Relaxed point defects in Co2ScAl3O8 (P21)

Each is one defect in a periodic cell, named by the atoms that it adds and removes. Nearby atoms may have rearranged, and its site needn't be the most stable one. Unless it was free, the lattice is the bulk crystal's, which may come from another functional.

One O vacancy (Al24Co16O63Sc8), relaxed in r2SCAN+U:
111
Lattice="-5.8933 8.1862 -0.012 0 -16.3723 0 -0.017 0 11.6515" pbc="T T T"
O -4.291 -10.34 0.042
O -4.291 -2.155 0.042
Co -4.375 0.007 -0.009
O -1.589 -10.199 0.157
Al -2.921 -10.255 1.449
Sc -0.029 -10.236 1.405
Sc -0.011 -2.037 1.383
O -2.848 -12.116 1.54
Al -1.529 -7.163 1.483
Co -4.407 -5.087 1.472
O -0.208 -4.052 1.504
O -2.839 -3.917 1.498
Al -2.949 -2.073 1.453
Al -1.529 1.015 1.499
Co -4.422 3.108 1.47
O -0.201 -12.278 1.552
O -2.987 -8.294 1.564
O -5.856 -8.113 1.565
O -2.98 -0.124 1.556
O -5.848 0.076 1.57
O -1.568 -2.182 2.725
O -1.573 -10.388 2.783
O -4.314 -10.126 2.847
Al -1.528 -4.072 2.827
Al -1.536 -12.26 2.868
Al -4.357 -8.165 2.943
O -1.583 -6.022 2.939
O -4.313 -1.943 2.852
Al -4.371 0.023 2.942
O -4.327 -6.294 3.023
O -4.327 1.892 3.018
O -1.588 2.149 2.957
O -0.054 -12.207 4.24
O -2.907 -4.19 4.218
O -0.055 -4.009 4.21
O -2.913 3.982 4.244
Co -1.488 -9.182 4.335
O -5.694 -8.191 4.257
O -3.048 -8.019 4.27
Al -4.376 -3.081 4.313
Co -1.489 -1.002 4.324
O -5.696 0.003 4.261
O -3.053 0.16 4.265
Al -4.373 5.109 4.31
Al -2.976 -6.157 4.353
Sc -5.881 -6.148 4.408
Sc -5.88 2.047 4.399
Al -2.978 2.021 4.36
O -4.304 -6.1 5.646
O -4.311 2.081 5.647
Co -1.527 -12.276 5.823
Co -4.385 -8.174 5.82
O -1.594 -6.242 5.759
Co -1.523 -4.075 5.805
Co -4.387 0.012 5.822
O -1.595 1.928 5.772
O -4.322 -10.341 5.873
O -4.315 -2.153 5.869
O -1.604 -10.207 5.983
O -1.596 -2.009 5.991
Sc -0.032 -10.237 7.232
Al -2.934 -10.26 7.276
Al -1.538 -7.175 7.324
Co -4.422 -5.097 7.313
Al -2.927 -2.07 7.291
Sc -0.036 -2.052 7.259
Al -1.535 0.999 7.339
Co -4.42 3.081 7.318
O -0.215 -12.285 7.375
O -2.861 -12.123 7.367
O -2.997 -8.299 7.393
O -5.85 -8.114 7.4
O -0.215 -4.101 7.364
O -2.858 -3.931 7.354
O -2.998 -0.119 7.397
O -5.86 0.072 7.395
O -1.582 -10.394 8.609
O -1.582 -2.209 8.643
Al -1.547 -12.266 8.696
O -4.316 -10.131 8.683
Al -1.55 -4.084 8.68
O -4.326 -1.949 8.681
Al -4.381 -8.176 8.78
O -1.594 -6.036 8.779
Al -4.35 0.003 8.789
O -1.595 2.144 8.786
O -4.341 -6.306 8.863
O -4.32 1.868 8.868
O -0.062 -12.215 10.068
O -5.735 -8.222 10.106
O -3.063 -8.026 10.101
O -2.928 -4.206 10.059
O -0.05 -4.025 10.056
Al -4.386 -3.091 10.129
O -5.696 -0.009 10.092
O -3.022 0.121 10.124
O -2.919 3.975 10.073
Al -4.372 5.102 10.136
Co -1.497 -9.181 10.152
Sc -5.895 -6.172 10.231
Al -2.979 -6.159 10.206
Sc -5.894 2.039 10.246
Al -2.975 1.999 10.196
Co -1.501 -1.152 10.378
O -4.324 -6.113 11.48
O -4.312 2.069 11.482
Co -1.53 -12.27 11.644
Co -4.396 -8.179 11.639
O -1.605 -6.242 11.585
Co -1.532 -3.838 11.577
O -1.605 1.945 11.6
